Relaxed crystal structures

In3GaSb4 (I-42m), relaxed in HSE06+D3:
{"group": "I-42m", "cell": {"a": 6.34, "c": 12.671}, "sites": [["In", "2a", 0, 0, 0], ["In", "4d", 0, 0.5, 0.25], ["Ga", "2b", 0, 0, 0.5], ["Sb", "8i", 0.2389, 0.2389, 0.3794]]}

RbInTe2 (I4/mcm), relaxed in HSE06+D3:
{"group": "I4/mcm", "cell": {"a": 8.617, "c": 7.265}, "sites": [["Rb", "4a", 0, 0, 0.25], ["In", "4b", 0, 0.5, 0.25], ["Te", "8h", 0.175, 0.675, 0]]}
